Relaxed point defects in RuPAs (P21/c)

Each is one defect in a periodic cell, named by the atoms that it adds and removes. Nearby atoms may have rearranged, and its site needn't be the most stable one. Unless it was free, the lattice is the bulk crystal's, which may come from another functional.

One interstitial Ru atom (As24P24Ru25, charge +2), loosely relaxed in r2SCAN:
73
Lattice="-9.2312 0 5.1154 0.3278 6.0513 -10.291 0.3278 -6.0513 -10.291" pbc="T T T"
Ru -3.298 -0.031 -16.745
As -0.951 -0.746 -16.344
As -4.069 0.742 -14.57
P -0.996 2.214 -14.604
Ru -7.784 0.016 -14.182
Ru -1.75 0.037 -14.156
As -2.545 -2.246 -13.785
P -5.644 -0.827 -13.712
P 0.394 -0.801 -13.685
P -8.635 0.816 -12.08
P -2.579 0.81 -12.053
As -5.536 2.065 -12.082
As 0.36 -3.788 -11.935
As 0.345 2.267 -11.923
Ru -3.356 -3.056 -11.601
Ru -6.472 -0.069 -11.603
Ru -0.434 -0.028 -11.575
Ru -3.33 2.984 -11.579
P -1.219 -2.217 -11.174
As -4.134 -0.772 -11.202
P -7.27 -2.212 -11.124
P -1.199 3.855 -11.099
P -4.242 -3.837 -9.501
P -4.194 2.221 -9.488
As -1.257 -5.277 -9.389
As -7.302 0.772 -9.422
As -1.284 0.804 -9.429
Ru -8.088 -2.974 -9.021
Ru -2.116 -2.996 -9.033
Ru -4.975 0.048 -9.031
Ru -8.08 3.072 -8.99
Ru -2.047 3.075 -9.005
As -0.122 -1.959 -8.659
As -5.756 -2.246 -8.637
P -2.855 -0.776 -8.57
As -5.706 3.795 -8.621
P -2.797 5.25 -8.546
P -5.78 -5.236 -6.925
P -5.789 0.822 -6.923
As -2.86 -3.782 -6.829
As -2.846 2.28 -6.823
Ru -6.541 -3.064 -6.455
Ru -3.631 -0.012 -6.458
Ru -6.533 2.997 -6.456
Ru -0.535 -3.047 -6.409
Ru -0.507 3.004 -6.429
As -7.321 -0.758 -6.079
As -7.321 5.288 -6.073
P -4.376 -2.197 -6.017
As -1.31 -0.72 -6.036
P -4.386 3.853 -5.985
P -7.369 2.254 -4.352
P -7.214 -3.96 -4.336
As -4.367 0.84 -4.287
P -1.325 2.232 -4.318
Ru -5.084 -3.002 -3.946
Ru -8.14 0.088 -3.885
Ru -2.066 0.054 -3.859
Ru -5.206 3.078 -3.882
As -2.821 -2.25 -3.474
As -8.938 3.797 -3.497
P -5.907 -0.717 -3.436
P 0.07 -0.774 -3.333
Ru -7.33 -2.321 -2.668
P -2.923 0.817 -1.759
P -8.991 0.866 -1.774
As -6.032 2.3 -1.689
Ru -6.838 0.014 -1.283
Ru -0.772 -0.023 -1.262
As -4.455 -0.761 -0.908
P -7.783 -1.967 -0.564
As -7.613 0.803 0.923
Ru -5.283 0.046 1.257

One interstitial Ru atom (As24P24Ru25, charge +4), loosely relaxed in r2SCAN:
73
Lattice="-9.2312 0 5.1154 0.3278 6.0513 -10.291 0.3278 -6.0513 -10.291" pbc="T T T"
Ru -3.33 -0.026 -16.732
As -1.052 -0.829 -16.295
As -4.096 0.746 -14.555
P -1.028 2.241 -14.57
Ru -7.766 0.02 -14.19
Ru -1.774 0.044 -14.144
As -2.552 -2.257 -13.77
P -5.624 -0.864 -13.709
P 0.385 -0.804 -13.674
P -8.666 0.596 -12.081
As 0.303 -3.775 -11.979
P -2.55 0.804 -12.029
As 0.352 2.267 -11.951
As -5.297 1.99 -11.939
Ru -3.352 -3.058 -11.585
Ru -6.473 -0.063 -11.607
Ru -0.431 -0.022 -11.572
Ru -3.297 3.018 -11.557
As -4.1 -0.783 -11.168
P -7.246 -2.247 -11.122
P -1.213 -2.196 -11.126
P -1.162 3.86 -11.097
P -4.203 -3.832 -9.496
As -1.28 -5.275 -9.409
As -7.303 0.766 -9.387
As -1.263 0.799 -9.403
P -4.173 2.237 -9.419
Ru -8.093 -2.977 -9.027
Ru -2.062 -2.957 -9.007
Ru -4.964 0.055 -9.027
Ru -8.09 3.087 -9.037
Ru -2.033 3.08 -8.994
As -5.742 -2.243 -8.672
As 0.108 -2.048 -8.592
As -5.739 3.812 -8.637
P -2.825 -0.78 -8.545
P -2.802 5.254 -8.544
P -5.797 -5.248 -6.971
P -5.792 0.827 -6.915
As -2.909 -3.758 -6.822
As -2.853 2.265 -6.814
Ru -6.551 -3.046 -6.484
Ru -6.542 2.993 -6.459
Ru -0.627 -3.011 -6.373
Ru -3.655 -0.02 -6.44
Ru -0.516 2.973 -6.422
As -7.33 -0.744 -6.079
As -7.338 5.27 -6.121
P -4.417 -2.187 -5.982
As -1.348 -0.739 -6.018
P -4.4 3.844 -5.985
P -7.185 -4.057 -4.627
P -7.355 2.227 -4.359
As -4.443 0.769 -4.255
P -1.337 2.216 -4.315
Ru -5.23 -2.979 -3.874
Ru -8.152 0.074 -3.891
Ru -5.216 3.061 -3.874
Ru -2.103 0.048 -3.845
As -2.883 -2.24 -3.464
As -8.921 3.757 -3.51
P -5.989 -0.783 -3.408
P 0.052 -0.787 -3.371
Ru -7.715 -3.713 -2.498
P -8.985 0.807 -1.776
P -2.931 0.823 -1.76
As -6.014 2.263 -1.694
Ru -6.829 -0.027 -1.293
Ru -0.769 -0.023 -1.266
As -4.457 -0.75 -0.905
P -7.701 -2.07 -0.757
As -7.627 0.786 0.884
Ru -5.278 0.048 1.255

One interstitial Ru atom (As24P24Ru25, charge -2), loosely relaxed in r2SCAN:
73
Lattice="-9.2312 0 5.1154 0.3278 6.0513 -10.291 0.3278 -6.0513 -10.291" pbc="T T T"
Ru -3.312 -0.065 -16.71
As -0.982 -0.809 -16.325
As -4.114 0.768 -14.549
P -1.014 2.168 -14.547
Ru -7.806 0.049 -14.169
Ru -1.789 0.011 -14.153
As -2.556 -2.286 -13.798
P -5.653 -0.81 -13.691
P 0.382 -0.81 -13.694
P -2.617 0.802 -12.062
As 0.339 -3.793 -11.977
P -8.677 0.76 -12.05
As -5.676 2.256 -11.993
As 0.336 2.259 -11.96
Ru -3.352 -3.06 -11.608
Ru -6.49 -0.02 -11.6
Ru -0.486 -0.027 -11.635
Ru -3.351 2.984 -11.565
P -1.226 -2.205 -11.164
As -4.149 -0.765 -11.216
P -7.225 -2.178 -11.109
P -1.197 3.837 -11.095
P -4.19 -3.845 -9.48
P -4.181 2.211 -9.478
As -1.254 -5.288 -9.389
As -7.298 0.763 -9.415
As -1.282 0.763 -9.422
Ru -2.079 -3.007 -9.08
Ru -8.086 -2.989 -9.034
Ru -4.957 0.036 -9.045
Ru -8.052 3.042 -8.978
Ru -2.031 3.057 -8.993
As 0.268 -2.293 -8.948
As -5.737 -2.264 -8.655
P -2.813 -0.819 -8.563
As -5.699 3.799 -8.596
P -2.78 5.239 -8.519
P -5.799 0.823 -6.958
P -5.79 -5.256 -6.91
As -2.894 -3.834 -6.855
As -2.809 2.223 -6.824
Ru -6.555 -3.073 -6.487
Ru -3.688 -0.046 -6.501
Ru -6.525 2.994 -6.454
Ru -0.434 3.011 -6.467
Ru -0.683 -3.259 -6.308
As -7.326 -0.759 -6.179
As -7.326 5.286 -6.059
P -4.428 -2.235 -6.009
P -4.367 3.809 -5.959
As -1.567 -1.034 -5.88
P -7.335 -3.863 -4.383
P -7.388 2.244 -4.409
As -4.452 0.749 -4.263
P -1.313 2.185 -4.347
Ru -8.203 0.078 -4.144
Ru -5.229 -2.981 -3.874
Ru -5.238 3.052 -3.874
Ru -2.071 0.029 -3.783
As -8.927 3.829 -3.535
As -2.877 -2.283 -3.428
P 0.077 -0.813 -3.359
P -6.022 -0.748 -3.392
P -8.554 1.116 -1.994
Ru -8.816 -1.05 -1.89
P -2.91 0.818 -1.747
As -5.992 2.295 -1.66
Ru -0.757 -0.032 -1.264
Ru -6.624 0.007 -1.101
As -4.387 -0.752 -0.863
P -7.387 -2.218 -0.649
As -7.604 0.774 0.937
Ru -5.238 0.043 1.33

One interstitial Ru atom (As24P24Ru25, charge -4), loosely relaxed in r2SCAN:
73
Lattice="-9.2312 0 5.1154 0.3278 6.0513 -10.291 0.3278 -6.0513 -10.291" pbc="T T T"
Ru -3.26 -0.024 -16.75
As -0.936 -0.74 -16.33
As -4.084 0.797 -14.593
P -0.996 2.259 -14.572
Ru -7.809 0.036 -14.177
Ru -1.78 0.06 -14.156
As -2.564 -2.231 -13.795
P -5.66 -0.794 -13.702
P 0.376 -0.806 -13.683
As 0.364 -3.785 -11.952
P -2.586 0.823 -12.039
P -8.633 0.867 -12.041
As -5.629 2.228 -11.882
As 0.349 2.252 -11.911
Ru -3.407 -3.061 -11.676
Ru -6.49 -0.046 -11.588
Ru -0.458 -0.038 -11.619
Ru -3.253 2.988 -11.473
P -1.231 -2.227 -11.195
As -4.168 -0.761 -11.229
P -7.253 -2.217 -11.134
P -1.165 3.848 -11.081
P -4.298 -3.839 -9.532
P -4.192 2.239 -9.467
As -1.271 -5.24 -9.427
As -7.321 0.765 -9.397
As -1.32 0.8 -9.438
Ru -2.228 -2.981 -9.24
Ru -8.104 -2.983 -9.04
Ru -5.001 0.057 -9.022
Ru -2.027 3.086 -8.978
Ru -8.058 3.066 -8.889
As -5.782 -2.244 -8.653
P -2.889 -0.791 -8.632
As -5.705 3.808 -8.567
As -0.266 -1.995 -8.543
P -2.787 5.267 -8.55
P -5.768 -5.235 -6.927
As -2.736 -3.758 -6.901
P -5.782 0.8 -6.906
As -2.827 2.268 -6.829
Ru -6.544 -3.064 -6.502
Ru -3.595 -0.034 -6.494
Ru -6.522 2.991 -6.423
Ru -0.484 3.009 -6.416
Ru -0.414 -3.027 -6.263
As -7.341 -0.777 -6.064
As -7.314 5.298 -6.053
P -4.326 -2.233 -6.048
As -1.224 -0.731 -6.017
P -4.364 3.854 -5.97
P -7.409 2.221 -4.361
P -7.258 -3.932 -4.347
As -4.39 0.83 -4.319
P -1.345 2.232 -4.336
Ru -5.14 -2.976 -4.059
Ru -8.301 0.096 -4.015
Ru -5.227 3.086 -3.896
Ru -2.089 0.06 -3.836
As -8.935 3.806 -3.487
As -2.887 -2.253 -3.436
P -5.964 -0.669 -3.438
P 0.062 -0.812 -3.346
Ru -7.383 -2.266 -2.828
P -8.89 0.815 -1.77
P -2.919 0.817 -1.77
As -6.037 2.243 -1.692
Ru -0.742 -0.021 -1.277
Ru -6.691 -0.051 -1.146
As -4.402 -0.776 -0.873
P -7.422 -2.238 -0.584
As -7.638 0.763 0.891
Ru -5.281 0.044 1.309

One interstitial Ru atom (As24P24Ru25, charge +3, atomic moments summing to 0.9 μB), relaxed in r2SCAN:
73
Lattice="-9.2312 0 5.1154 0.3278 6.0513 -10.291 0.3278 -6.0513 -10.291" pbc="T T T"
P 0.534 0.663 -17.178
Ru -3.333 -0.031 -16.734
As -1.047 -0.828 -16.298
As -4.093 0.743 -14.557
P -1.026 2.229 -14.575
Ru -7.785 0.012 -14.192
Ru -1.771 0.039 -14.141
As -2.552 -2.259 -13.772
P -5.634 -0.855 -13.707
P 0.387 -0.802 -13.672
As 0.304 -3.776 -11.977
P -2.546 0.8 -12.026
As 0.354 2.264 -11.956
As -5.287 1.989 -11.933
Ru -3.352 -3.057 -11.588
Ru -6.482 -0.062 -11.6
Ru -0.427 -0.027 -11.566
Ru -3.288 3.016 -11.558
As -4.107 -0.784 -11.168
P -7.254 -2.24 -11.124
P -1.209 -2.201 -11.115
P -1.159 3.857 -11.095
P -4.201 -3.834 -9.497
As -1.279 -5.275 -9.406
As -7.305 0.773 -9.392
As -1.264 0.796 -9.396
P -4.176 2.234 -9.417
Ru -8.095 -2.976 -9.023
Ru -2.063 -2.963 -9.012
Ru -4.964 0.048 -9.024
Ru -8.089 3.084 -9.032
Ru -2.039 3.079 -8.993
As -5.742 -2.247 -8.672
As 0.123 -2.045 -8.553
As -5.749 3.809 -8.649
P -2.821 -0.787 -8.545
P -2.805 5.254 -8.545
P -5.797 -5.254 -6.973
P -5.791 0.823 -6.912
As -2.906 -3.772 -6.827
As -2.853 2.264 -6.811
Ru -6.55 -3.05 -6.487
Ru -6.543 2.993 -6.46
Ru -0.63 -3.021 -6.368
Ru -3.651 -0.021 -6.44
Ru -0.518 2.984 -6.421
As -7.328 -0.749 -6.068
As -7.342 5.269 -6.117
P -4.408 -2.193 -5.986
As -1.336 -0.731 -6.023
P -4.402 3.84 -5.986
P -7.183 -4.062 -4.629
P -7.356 2.23 -4.358
As -4.445 0.767 -4.254
P -1.338 2.216 -4.317
Ru -5.213 -2.982 -3.882
Ru -8.155 0.084 -3.884
Ru -5.217 3.065 -3.875
Ru -2.101 0.049 -3.849
As -2.875 -2.245 -3.469
As -8.924 3.763 -3.503
P -5.993 -0.787 -3.403
P 0.053 -0.793 -3.376
Ru -7.67 -3.713 -2.512
P -8.985 0.829 -1.77
P -2.931 0.822 -1.762
As -6.017 2.27 -1.693
Ru -6.837 -0.007 -1.295
Ru -0.771 -0.026 -1.268
As -4.463 -0.752 -0.912
P -7.719 -2.071 -0.805
As -7.634 0.785 0.884
Ru -5.281 0.044 1.25

One interstitial Ru atom (As24P24Ru25, charge -1, atomic moments summing to 0.9 μB), relaxed in r2SCAN:
73
Lattice="-9.2312 0 5.1154 0.3278 6.0513 -10.291 0.3278 -6.0513 -10.291" pbc="T T T"
Ru -3.314 -0.064 -16.709
As -0.982 -0.808 -16.327
As -4.113 0.766 -14.546
P -1.013 2.165 -14.547
Ru -7.803 0.047 -14.175
Ru -1.787 0.008 -14.15
As -2.557 -2.286 -13.799
P -5.653 -0.809 -13.69
P 0.381 -0.812 -13.693
P -8.676 0.757 -12.053
P -2.617 0.803 -12.061
As 0.338 -3.792 -11.979
As -5.677 2.254 -11.992
As 0.336 2.26 -11.959
Ru -3.347 -3.058 -11.605
Ru -6.491 -0.02 -11.597
Ru -0.486 -0.026 -11.631
Ru -3.351 2.985 -11.566
P -1.227 -2.2 -11.167
As -4.149 -0.763 -11.215
P -7.223 -2.179 -11.109
P -1.197 3.837 -11.097
P -4.183 -3.847 -9.477
P -4.179 2.212 -9.476
As -1.252 -5.288 -9.384
As -7.298 0.764 -9.412
As -1.281 0.766 -9.424
Ru -2.069 -3.002 -9.059
Ru -8.087 -2.991 -9.035
As 0.279 -2.301 -8.963
Ru -4.951 0.036 -9.042
Ru -8.054 3.046 -8.98
Ru -2.033 3.057 -8.993
As -5.734 -2.264 -8.656
P -2.811 -0.812 -8.558
As -5.699 3.801 -8.597
P -2.782 5.238 -8.518
P -5.795 0.825 -6.957
P -5.789 -5.255 -6.913
As -2.901 -3.833 -6.848
As -2.808 2.231 -6.819
Ru -6.551 -3.073 -6.486
Ru -3.673 -0.041 -6.466
Ru -6.525 2.995 -6.458
Ru -0.431 3.01 -6.47
Ru -0.685 -3.255 -6.313
As -7.323 -0.757 -6.181
As -7.326 5.285 -6.064
P -4.43 -2.233 -6.001
P -4.37 3.813 -5.958
As -1.577 -1.05 -5.877
P -7.327 -3.873 -4.388
P -7.387 2.244 -4.408
P -1.314 2.189 -4.354
As -4.463 0.755 -4.251
Ru -8.195 0.075 -4.136
Ru -5.231 -2.984 -3.875
Ru -5.239 3.052 -3.869
Ru -2.09 0.03 -3.813
As -8.926 3.827 -3.538
As -2.88 -2.288 -3.431
P -6.022 -0.755 -3.396
P 0.071 -0.811 -3.359
P -8.555 1.116 -1.995
Ru -8.821 -1.059 -1.905
P -2.908 0.821 -1.746
As -5.992 2.294 -1.658
Ru -0.761 -0.031 -1.267
Ru -6.633 0.004 -1.112
As -4.39 -0.751 -0.867
P -7.391 -2.218 -0.655
As -7.607 0.773 0.935
Ru -5.238 0.043 1.328

One interstitial As atom (As25P24Ru24, charge +1), relaxed in r2SCAN:
73
Lattice="-9.2312 0 5.1154 0.3278 6.0513 -10.291 0.3278 -6.0513 -10.291" pbc="T T T"
Ru -3.273 -0.058 -16.74
As -0.993 -0.828 -16.287
P -0.983 2.21 -14.553
As -4.067 0.742 -14.549
Ru -7.806 -0.008 -14.168
Ru -1.758 0.023 -14.138
As -2.546 -2.269 -13.781
P -5.626 -0.842 -13.681
P 0.411 -0.824 -13.67
As 0.358 -3.811 -11.982
P -2.587 0.791 -12.047
As -5.659 2.24 -11.965
As 0.371 2.24 -11.95
P -8.594 0.682 -11.872
Ru -3.372 -3.077 -11.644
Ru -6.459 -0.067 -11.601
Ru -0.412 -0.056 -11.583
Ru -3.34 2.973 -11.587
P -1.201 -2.237 -11.193
As -4.128 -0.786 -11.203
P -7.23 -2.243 -11.134
P -1.187 3.811 -11.126
As -1.4 -5.441 -9.519
P -4.234 -3.848 -9.526
As -1.275 0.842 -9.491
P -4.198 2.204 -9.491
As -7.269 0.756 -9.365
Ru -2.092 -3.046 -9.203
Ru -8.07 -3.001 -9.031
Ru -4.987 0.031 -9.041
Ru -8.03 3.049 -8.969
Ru -2.043 3.063 -9.012
As -5.738 -2.259 -8.663
As 0.223 -3.688 -8.57
P -2.829 -0.794 -8.593
As -5.72 3.778 -8.627
P -2.871 5.164 -8.513
As -0.481 -1.467 -8.154
P -5.758 -5.267 -6.942
As -2.756 -3.804 -6.864
P -5.77 0.78 -6.87
As -2.84 2.22 -6.834
Ru -6.514 -3.091 -6.478
Ru -3.623 -0.08 -6.521
Ru -6.525 2.98 -6.436
Ru -0.5 2.978 -6.413
Ru -0.362 -3.133 -6.25
As -7.323 5.254 -6.084
P -4.329 -2.251 -6.035
As -7.319 -0.796 -6.009
As -1.259 -0.738 -5.965
P -4.369 3.814 -5.977
P -7.087 -4.042 -4.495
P -7.356 2.237 -4.352
As -4.443 0.739 -4.301
P -1.328 2.205 -4.301
Ru -5.175 -3.004 -3.884
Ru -8.156 0.134 -3.853
Ru -5.208 3.056 -3.89
Ru -2.08 0.033 -3.787
As -2.857 -2.259 -3.463
As -8.938 3.773 -3.48
P -5.996 -0.814 -3.432
P 0.088 -0.831 -3.373
P -2.952 0.807 -1.807
P -8.897 0.874 -1.704
As -6.012 2.242 -1.708
Ru -0.75 -0.066 -1.295
Ru -6.778 -0.048 -1.309
As -4.459 -0.778 -0.925
P -7.49 -2.237 -0.784
As -7.618 0.749 0.88
Ru -5.28 0.016 1.268

One interstitial As atom (As25P24Ru24, charge +3), loosely relaxed in r2SCAN:
73
Lattice="-9.2312 0 5.1154 0.3278 6.0513 -10.291 0.3278 -6.0513 -10.291" pbc="T T T"
Ru -3.297 -0.053 -16.712
As -0.966 -0.823 -16.318
P -0.998 2.168 -14.563
As -4.084 0.739 -14.533
Ru -7.825 -0.061 -14.137
Ru -1.748 -0.002 -14.116
As -2.555 -2.294 -13.775
P -5.643 -0.853 -13.685
P 0.402 -0.836 -13.727
As 0.313 -3.955 -12.117
P -8.657 0.74 -12.012
P -2.58 0.768 -12.04
As -5.668 2.225 -11.934
As 0.368 2.259 -11.948
Ru -3.417 -3.12 -11.596
Ru -6.479 -0.076 -11.587
Ru -0.347 -0.09 -11.557
Ru -3.331 2.948 -11.567
As -4.146 -0.808 -11.21
P -1.337 -2.301 -11.119
P -7.245 -2.248 -11.147
P -1.201 3.794 -11.085
P -4.169 2.205 -9.491
As -1.262 -5.322 -9.381
P -4.202 -3.867 -9.444
As -7.283 0.738 -9.423
As -1.235 0.741 -9.376
Ru -8.073 -3.016 -9.033
Ru -2.078 -3.013 -9.042
Ru -4.928 0.028 -9.028
Ru -8.059 3.024 -8.994
Ru -2.028 3.022 -8.992
As -5.729 3.787 -8.657
As -5.739 -2.27 -8.646
P -2.785 -0.852 -8.547
P -2.796 5.214 -8.524
P -5.501 1.046 -7.051
P -5.776 -5.244 -6.903
As -2.852 -3.814 -6.82
As -2.815 2.253 -6.805
Ru -6.485 3.002 -6.459
Ru -6.603 -3.006 -6.433
Ru -3.592 -0.048 -6.436
Ru -0.493 2.94 -6.423
Ru -0.523 -3.132 -6.301
As -7.037 -0.408 -6.18
P -4.363 -2.234 -5.962
As -1.271 -0.813 -6.004
As -7.329 5.271 -6.042
P -4.358 3.842 -5.944
P -8.477 -1.961 -5.483
P -7.343 2.207 -4.35
P -1.339 2.174 -4.338
As -7.293 -3.954 -4.191
As -4.402 0.743 -4.241
Ru -5.136 -2.991 -3.853
Ru -8.078 -0.024 -3.935
Ru -5.209 3.035 -3.878
Ru -2.07 0.002 -3.845
As -2.833 -2.291 -3.451
As -8.925 3.728 -3.484
P 0.077 -0.856 -3.373
P -5.903 -0.834 -3.356
As -8.959 -2.297 -3.297
P -8.955 0.761 -1.767
P -2.95 0.753 -1.757
As -6.048 2.219 -1.698
Ru -6.817 -0.073 -1.299
Ru -0.769 -0.092 -1.27
As -4.462 -0.812 -0.883
P -7.56 -2.257 -0.791
As -7.615 0.725 0.882
Ru -5.281 0.019 1.291

One interstitial As atom (As25P24Ru24, charge +5), loosely relaxed in r2SCAN:
73
Lattice="-9.2312 0 5.1154 0.3278 6.0513 -10.291 0.3278 -6.0513 -10.291" pbc="T T T"
Ru -3.313 -0.057 -16.726
As -0.977 -0.819 -16.337
P -1.001 2.172 -14.6
As -4.101 0.703 -14.535
Ru -1.77 0.004 -14.152
Ru -7.864 -0.133 -14.14
As -2.543 -2.291 -13.764
P 0.353 -0.858 -13.753
P -5.668 -0.881 -13.663
P -2.622 0.788 -12.063
As 0.302 -3.826 -11.994
P -8.662 0.734 -12.036
As 0.327 2.259 -11.962
As -5.686 2.215 -11.93
Ru -3.352 -3.094 -11.583
Ru -6.499 -0.088 -11.593
Ru -0.466 -0.044 -11.57
Ru -3.362 2.962 -11.594
As -4.141 -0.8 -11.214
P -7.258 -2.249 -11.128
P -1.22 -2.234 -11.136
P -1.217 3.813 -11.105
P -4.202 -3.875 -9.489
P -4.186 2.186 -9.486
As -1.288 -5.352 -9.386
As -7.3 0.74 -9.433
As -1.273 0.736 -9.406
Ru -8.086 -3.022 -9.015
Ru -2.055 -3.032 -9.007
Ru -4.938 0.018 -9.035
Ru -8.078 3.026 -9.024
Ru -2.044 3.017 -9.007
As -5.736 -2.281 -8.682
P -2.81 -0.847 -8.552
As -5.735 3.767 -8.646
As 0.103 -2.212 -8.502
P -2.808 5.192 -8.525
P -5.656 0.9 -6.995
P -5.782 -5.285 -6.929
As -2.838 -3.845 -6.824
As -2.837 2.249 -6.819
Ru -6.523 2.967 -6.463
Ru -0.5 -3.107 -6.409
Ru -6.535 -3.036 -6.441
As -7.372 -0.556 -6.396
Ru -3.623 -0.06 -6.439
Ru -0.5 2.939 -6.422
As -7.358 5.227 -6.077
P -4.324 -2.234 -6.009
As -1.276 -0.801 -6.022
P -4.385 3.821 -5.973
P -7.101 -1.926 -4.516
As -7.315 -4.172 -4.375
P -7.337 2.199 -4.366
As -4.334 0.822 -4.286
P -1.329 2.176 -4.323
Ru -5.206 -2.987 -3.876
Ru -8.09 -0.002 -3.916
Ru -2.07 0.004 -3.857
Ru -5.209 3.037 -3.87
As -2.834 -2.287 -3.463
As -8.938 3.671 -3.492
P 0.075 -0.851 -3.372
P -5.765 -0.658 -3.213
P -8.964 0.779 -1.745
P -2.914 0.788 -1.749
As -6.024 2.246 -1.665
Ru -6.825 -0.05 -1.29
Ru -0.776 -0.077 -1.268
As -4.419 -0.802 -0.85
P -7.568 -2.246 -0.817
As -7.63 0.737 0.909
Ru -5.285 0.008 1.27

One interstitial As atom (As25P24Ru24, charge -1), loosely relaxed in r2SCAN:
73
Lattice="-9.2312 0 5.1154 0.3278 6.0513 -10.291 0.3278 -6.0513 -10.291" pbc="T T T"
As -1.001 0.678 -17.475
Ru -3.398 -0.027 -16.952
As -1.262 -1.076 -16.006
As -4.003 0.769 -14.624
P -0.976 2.201 -14.521
Ru -7.706 0.075 -14.091
Ru -1.673 0.055 -13.933
P -5.571 -0.768 -13.765
As -2.529 -2.259 -13.72
P -8.032 1.207 -12.137
As 0.348 -3.796 -11.996
P -2.567 0.828 -11.983
As -5.617 2.315 -11.97
As 0.372 2.253 -11.948
Ru -3.393 -3.065 -11.63
Ru -6.361 -0.059 -11.566
Ru -3.339 3.002 -11.58
Ru -0.377 -0.031 -11.526
As -4.082 -0.761 -11.184
P -1.176 3.839 -11.155
P -7.24 -2.22 -11.142
P -1.18 -2.208 -11.138
As -1.352 -5.242 -9.573
P -4.272 -3.819 -9.554
P -4.177 2.229 -9.465
As -7.268 0.753 -9.397
As -1.231 0.784 -9.402
Ru -2.159 -2.933 -9.201
Ru -8.08 -2.986 -9.054
Ru -4.949 0.051 -9.006
Ru -8.046 3.068 -9.015
Ru -2.015 3.089 -9.042
As -5.758 -2.242 -8.657
P -2.915 5.211 -8.733
As 0.228 -2.254 -8.633
P -2.801 -0.791 -8.596
As -5.746 3.805 -8.638
P -8.795 -0.804 -8.531
P -5.841 -5.24 -6.957
As -2.995 -3.572 -6.929
P -5.782 0.83 -6.918
As -2.855 2.247 -6.884
Ru -6.555 -3.048 -6.467
Ru -3.634 -0.024 -6.454
Ru -0.536 2.948 -6.417
Ru -6.551 2.994 -6.449
Ru -0.415 -3.101 -6.308
As -7.318 -0.754 -6.058
As -7.351 5.304 -6.054
As -1.285 -0.777 -6.045
P -4.402 3.86 -6.042
P -4.482 -2.109 -5.929
P -7.369 -3.784 -4.35
As -4.428 0.791 -4.283
P -7.362 2.232 -4.343
P -1.324 2.189 -4.31
Ru -5.201 -2.962 -3.88
Ru -8.133 0.05 -3.872
Ru -2.102 0.03 -3.89
Ru -5.184 3.093 -3.93
As -2.867 -2.259 -3.481
As -8.905 3.825 -3.478
P -5.982 -0.794 -3.425
P 0.074 -0.81 -3.411
P -8.971 0.802 -1.796
P -2.95 0.814 -1.818
As -6.032 2.27 -1.739
Ru -0.779 -0.048 -1.402
Ru -6.821 -0.024 -1.341
As -4.487 -0.752 -0.963
P -7.533 -2.175 -0.794
As -7.655 0.773 0.84
Ru -5.361 0.047 1.191

One interstitial As atom (As25P24Ru24, charge -3), relaxed in r2SCAN:
73
Lattice="-9.2312 0 5.1154 0.3278 6.0513 -10.291 0.3278 -6.0513 -10.291" pbc="T T T"
P 0.54 0.783 -16.994
Ru -3.34 -0.038 -16.843
As -1.023 -0.769 -16.268
As -4.067 0.747 -14.558
P -1.026 2.24 -14.493
Ru -1.71 0.046 -14.028
Ru -7.734 0.091 -13.938
As -2.537 -2.246 -13.75
P 0.39 -0.81 -13.652
P -5.615 -0.831 -13.561
As 0.325 -3.78 -11.962
P -2.582 0.828 -11.982
As 0.332 2.263 -11.906
As -5.678 2.26 -11.791
Ru -3.42 -3.058 -11.644
Ru -6.471 -0.062 -11.489
Ru -0.421 -0.039 -11.536
Ru -3.314 2.995 -11.462
P -1.218 -2.218 -11.151
As -4.143 -0.76 -11.17
P -7.263 -2.223 -11.107
P -1.216 3.87 -11.127
P -4.236 -3.848 -9.536
As -1.196 -5.261 -9.444
As -1.286 0.805 -9.401
P -4.18 2.231 -9.417
As -7.3 0.777 -9.326
Ru -2.163 -2.959 -9.203
Ru -8.099 -2.985 -9.045
Ru -4.971 0.047 -8.982
Ru -2.005 3.101 -8.987
Ru -8.051 3.09 -8.901
As -5.749 -2.267 -8.675
P -2.839 -0.811 -8.585
As -5.728 3.798 -8.595
P -2.738 5.296 -8.566
As -0.102 -2.016 -8.403
P -5.777 -5.321 -7.037
As -2.749 -3.77 -6.891
P -5.788 0.801 -6.868
As -2.848 2.267 -6.83
Ru -6.548 -3.06 -6.551
Ru -3.608 -0.038 -6.468
Ru -6.561 2.99 -6.383
Ru -0.523 2.997 -6.402
Ru -0.444 -3.043 -6.141
As -7.481 5.242 -6.084
P -4.342 -2.237 -6.038
As -7.352 -0.786 -6.024
As -1.278 -0.767 -5.967
P -4.397 3.865 -5.993
P -6.573 -4.707 -4.981
As -4.441 0.797 -4.296
P -7.383 2.241 -4.31
P -1.357 2.214 -4.321
Ru -5.283 -2.94 -4.032
Ru -2.159 0.058 -3.879
Ru -5.213 3.094 -3.874
Ru -8.208 0.089 -3.824
P -6.015 -0.758 -3.468
As -2.969 -2.265 -3.438
P 0.042 -0.792 -3.393
As -8.927 3.825 -3.447
As -7.588 -3.557 -3.341
P -2.973 0.826 -1.778
P -8.98 0.837 -1.729
As -6.043 2.257 -1.703
Ru -0.861 -0.016 -1.441
Ru -6.808 -0.046 -1.32
As -4.458 -0.765 -0.92
P -7.562 -2.19 -0.705
As -7.636 0.771 0.85
Ru -5.288 0.026 1.206
